Relaxed structures: I4/mmm Gd2BiO2(001) on Pm-3m FeNi3(100)

4 cells of Gd2BiO2(001) on 5 of FeNi3(100), with [100] along [012]; the film is strained by +0.9% and +0.9% in the plane and −0.4% along its normal. The learned potential PET-MAD placed the film on the substrate, for up to three pairs of terminations. DFT then relaxed up to 6 Å on each side of the interface, with the rest of the substrate held and the rest of the film rigid, and the same atoms of each slab alone.

The interface (8 Bi, 20 Fe, 16 Gd, 60 Ni and 16 O atoms), relaxed in r2SCAN+rVV10:
120
Lattice="3.5046 7.0092 0 -7.0092 3.5046 0 0 0 40.32" pbc="T T F"
Fe 0 0 7.175
Ni -1.752 1.752 7.175
Fe -3.505 3.505 7.175
Fe 0 3.505 7.175
Ni -5.257 5.257 7.175
Ni -1.752 5.257 7.175
Ni 1.752 5.257 7.175
Fe -3.505 7.009 7.175
Fe 0 7.009 7.175
Ni -1.752 8.761 7.175
Ni -3.505 1.752 8.927
Ni 0 1.752 8.927
Ni -5.257 3.505 8.927
Ni -1.752 3.505 8.927
Ni 1.752 3.505 8.927
Ni -3.505 5.257 8.927
Ni 0 5.257 8.927
Ni -1.752 7.009 8.927
Ni 1.752 7.009 8.927
Ni -3.505 8.761 8.927
Fe 0 0 10.679
Ni -1.752 1.752 10.679
Fe -3.505 3.505 10.679
Fe 0 3.505 10.679
Ni -5.257 5.257 10.679
Ni -1.752 5.257 10.679
Ni 1.752 5.257 10.679
Fe -3.505 7.009 10.679
Fe 0 7.009 10.679
Ni -1.752 8.761 10.679
Ni -3.505 1.752 12.431
Ni 0 1.752 12.431
Ni -5.257 3.505 12.431
Ni -1.752 3.505 12.431
Ni 1.752 3.505 12.431
Ni -3.505 5.257 12.431
Ni 0 5.257 12.431
Ni -1.752 7.009 12.431
Ni 1.752 7.009 12.431
Ni -3.505 8.761 12.431
Fe 0 0 14.184
Ni -1.752 1.752 14.184
Fe -3.505 3.505 14.184
Fe 0 3.505 14.184
Ni -5.257 5.257 14.184
Ni -1.752 5.257 14.184
Ni 1.752 5.257 14.184
Fe -3.505 7.009 14.184
Fe 0 7.009 14.184
Ni -1.752 8.761 14.184
Ni 0 1.752 15.928
Ni -5.258 3.506 15.931
Ni -1.751 3.503 15.931
Ni 1.752 3.504 15.929
Ni -3.503 5.258 15.931
Ni -0.001 5.257 15.929
Ni -1.752 7.009 15.928
Ni 1.753 7.01 15.929
Ni -3.504 8.761 15.929
Ni -0.001 8.76 15.931
Ni -1.744 1.734 17.678
Fe -6.99 3.511 17.713
Fe -3.505 3.504 17.69
Fe -0.019 3.498 17.713
Ni -5.265 5.275 17.678
Ni -1.734 5.265 17.678
Ni 1.752 5.257 17.656
Fe -3.498 6.99 17.713
Fe -0.006 7.028 17.713
Ni -1.771 8.753 17.679
Ni -3.516 1.77 19.36
Ni 0 1.752 19.433
Ni -5.239 3.516 19.36
Ni -1.77 3.493 19.36
Ni 1.724 3.524 19.36
Ni -3.493 5.239 19.36
Ni 0.02 5.285 19.36
Ni -1.752 7.009 19.433
Ni 1.781 6.989 19.36
Ni -3.524 8.732 19.36
Gd -0.878 4.377 21.938
Gd -4.376 6.128 21.938
Gd 0.876 7.888 21.938
Gd -2.622 9.639 21.938
O -1.751 2.626 23.036
O 0.877 3.502 23.029
O -5.254 4.381 23.036
O -2.624 5.255 23.036
O 0 6.133 23.029
O 2.632 7.01 23.029
O -3.5 7.883 23.029
O -0.875 8.761 23.036
Gd 1.755 5.256 24.15
Gd 0.002 1.751 24.157
Gd -3.502 3.503 24.16
Gd -1.75 7.008 24.157
Bi -0.875 4.38 26.401
Bi -4.379 6.132 26.401
Bi 0.878 7.884 26.401
Bi -2.627 9.637 26.401
Gd -0.007 1.756 28.591
Gd -3.512 3.509 28.591
Gd 1.745 5.261 28.591
Gd -1.76 7.013 28.591
O -1.758 2.632 29.659
O 0.871 3.508 29.658
O -5.262 4.384 29.659
O -2.634 5.261 29.658
O -0.005 6.137 29.659
O 2.623 7.013 29.658
O -3.51 7.889 29.659
O -0.882 8.765 29.658
Gd -0.883 4.384 30.743
Gd -4.388 6.136 30.743
Gd 0.869 7.888 30.743
Gd -2.635 9.64 30.743
Bi -0.014 1.765 33.205
Bi -3.519 3.517 33.205
Bi 1.738 5.269 33.205
Bi -1.767 7.022 33.205

The strained slab of I4/mmm Gd2BiO2(001) alone (8 Bi, 16 Gd and 16 O atoms), relaxed in r2SCAN+rVV10:
40
Lattice="3.5046 7.0092 0 -7.0092 3.5046 0 0 0 24" pbc="T T F"
Gd -0.875 4.376 6.468
Gd -4.379 6.128 6.468
Gd 0.878 7.881 6.468
Gd -2.627 9.633 6.468
O -1.751 2.624 7.428
O 0.878 3.5 7.428
O -5.255 4.376 7.428
O -2.627 5.252 7.428
O 0.002 6.128 7.428
O 2.63 7.005 7.428
O -3.503 7.881 7.428
O -0.874 8.757 7.428
Gd 0.002 1.748 8.696
Gd -3.503 3.5 8.696
Gd 1.754 5.252 8.696
Gd -1.751 7.005 8.696
Bi -0.875 4.375 10.688
Bi -4.38 6.127 10.688
Bi 0.877 7.88 10.688
Bi -2.627 9.632 10.688
Gd -0.008 1.752 12.878
Gd -3.512 3.504 12.878
Gd 1.745 5.256 12.878
Gd -1.76 7.009 12.878
O -1.758 2.627 13.946
O 0.871 3.504 13.945
O -5.263 4.38 13.946
O -2.634 5.256 13.945
O -0.006 6.132 13.946
O 2.623 7.008 13.945
O -3.51 7.884 13.946
O -0.882 8.761 13.945
Gd -0.883 4.379 15.03
Gd -4.388 6.131 15.03
Gd 0.869 7.884 15.03
Gd -2.636 9.636 15.03
Bi -0.015 1.76 17.492
Bi -3.519 3.513 17.492
Bi 1.738 5.265 17.492
Bi -1.767 7.017 17.492

The interface (8 Bi, 20 Fe, 16 Gd, 60 Ni and 16 O atoms), relaxed in r2SCAN+rVV10:
120
Lattice="3.5046 7.0092 0 -7.0092 3.5046 0 0 0 40.32" pbc="T T F"
Ni -3.505 1.752 7.122
Ni 0 1.752 7.122
Ni -5.257 3.505 7.122
Ni -1.752 3.505 7.122
Ni 1.752 3.505 7.122
Ni -3.505 5.257 7.122
Ni 0 5.257 7.122
Ni -1.752 7.009 7.122
Ni 1.752 7.009 7.122
Ni -3.505 8.761 7.122
Fe 0 0 8.874
Ni -1.752 1.752 8.874
Fe -3.505 3.505 8.874
Fe 0 3.505 8.874
Ni -5.257 5.257 8.874
Ni -1.752 5.257 8.874
Ni 1.752 5.257 8.874
Fe -3.505 7.009 8.874
Fe 0 7.009 8.874
Ni -1.752 8.761 8.874
Ni -3.505 1.752 10.626
Ni 0 1.752 10.626
Ni -5.257 3.505 10.626
Ni -1.752 3.505 10.626
Ni 1.752 3.505 10.626
Ni -3.505 5.257 10.626
Ni 0 5.257 10.626
Ni -1.752 7.009 10.626
Ni 1.752 7.009 10.626
Ni -3.505 8.761 10.626
Fe 0 0 12.379
Ni -1.752 1.752 12.379
Fe -3.505 3.505 12.379
Fe 0 3.505 12.379
Ni -5.257 5.257 12.379
Ni -1.752 5.257 12.379
Ni 1.752 5.257 12.379
Fe -3.505 7.009 12.379
Fe 0 7.009 12.379
Ni -1.752 8.761 12.379
Ni -3.505 1.752 14.131
Ni 0 1.752 14.131
Ni -5.257 3.505 14.131
Ni -1.752 3.505 14.131
Ni 1.752 3.505 14.131
Ni -3.505 5.257 14.131
Ni 0 5.257 14.131
Ni -1.752 7.009 14.131
Ni 1.752 7.009 14.131
Ni -3.505 8.761 14.131
Fe -0.001 0.002 15.884
Ni -1.752 1.752 15.878
Fe -3.507 3.504 15.884
Fe 0.001 3.505 15.884
Ni -5.258 5.257 15.874
Ni -1.754 5.258 15.878
Ni 1.751 5.256 15.878
Fe -3.505 7.008 15.884
Fe -0.001 7.009 15.88
Ni -1.752 8.763 15.878
Ni 0.002 1.74 17.636
Ni -5.246 3.508 17.636
Ni -1.754 3.505 17.621
Ni 1.738 3.502 17.636
Ni -3.509 5.269 17.636
Ni -0.002 5.266 17.631
Ni -1.745 7.01 17.631
Ni 1.742 7.008 17.631
Ni -3.506 8.761 17.621
Ni -0.001 8.752 17.631
Ni -1.761 1.729 19.338
Fe -3.458 3.541 19.349
Fe -0.051 3.469 19.349
Ni -1.748 5.28 19.338
Ni 1.727 5.263 19.338
Fe -3.542 7.058 19.349
Ni -1.731 8.755 19.338
Fe -3.471 10.465 19.349
Ni -5.259 5.257 19.406
Fe -0.002 7.009 19.463
Gd -0.906 0.911 22.035
Gd -4.418 2.601 22.035
Gd 0.909 4.407 22.035
Gd -2.604 6.098 22.035
O -2.644 1.751 23.126
O -0.003 2.642 23.105
O -6.15 3.504 23.105
O -3.508 4.366 23.105
O -0.866 5.257 23.126
O 1.749 6.145 23.126
O -4.369 7.008 23.105
O -1.754 7.873 23.126
Gd -1.755 3.504 24.246
Gd -5.26 5.256 24.226
Gd -3.507 8.761 24.246
Gd -0.003 7.009 24.266
Bi -0.879 0.877 26.476
Bi -4.384 2.629 26.476
Bi 0.873 4.381 26.476
Bi -2.632 6.133 26.476
Gd -1.765 3.51 28.666
Gd -5.269 5.263 28.666
Gd -0.012 7.015 28.666
Gd -3.517 8.767 28.666
O -2.639 1.757 29.733
O -0.01 2.634 29.734
O -6.143 3.51 29.733
O -3.515 4.386 29.734
O -0.886 5.262 29.733
O 1.742 6.138 29.734
O -4.391 7.014 29.733
O -1.763 7.891 29.734
Gd -0.888 0.88 30.818
Gd -4.393 2.633 30.818
Gd 0.864 4.385 30.818
Gd -2.64 6.137 30.818
Bi -1.771 3.518 33.279
Bi -5.276 5.271 33.279
Bi -0.019 7.023 33.279
Bi -3.524 8.775 33.279

The strained slab of I4/mmm Gd2BiO2(001) alone (8 Bi, 16 Gd and 16 O atoms), relaxed in r2SCAN+rVV10:
40
Lattice="3.5046 7.0092 0 -7.0092 3.5046 0 0 0 24" pbc="T T F"
Bi -1.811 4.916 6.382
Bi -4.696 6.212 6.384
Bi -0.517 7.806 6.382
Bi -3.408 9.093 6.377
Gd -0.846 1.757 8.929
Gd -4.348 3.509 8.97
Gd 0.908 5.26 8.969
Gd -2.597 7.013 9.063
O -2.58 2.625 10.01
O 0.024 3.491 10.009
O -6.119 4.391 10.008
O 1.791 7.03 10.009
O -3.486 5.23 10.114
O -0.815 6.123 10.113
O -4.379 7.902 10.114
O -1.708 8.795 10.113
Gd -1.712 4.362 11.203
Gd -5.248 6.128 11.202
Gd 0.054 7.897 11.202
Gd -3.482 9.663 11.201
Bi -0.841 1.754 13.318
Bi -4.346 3.506 13.318
Bi 0.911 5.259 13.318
Bi -2.594 7.011 13.318
Gd -1.72 4.386 15.351
Gd -5.224 6.139 15.351
Gd 0.033 7.891 15.351
Gd -3.472 9.643 15.351
O -2.593 2.638 16.571
O 0.035 3.511 16.569
O -6.097 4.39 16.571
O -3.469 5.264 16.569
O -0.841 6.142 16.571
O 1.788 7.016 16.569
O -4.345 7.895 16.571
O -1.717 8.768 16.569
Gd -0.841 1.761 17.495
Gd -4.346 3.514 17.495
Gd 0.911 5.266 17.495
Gd -2.593 7.018 17.495
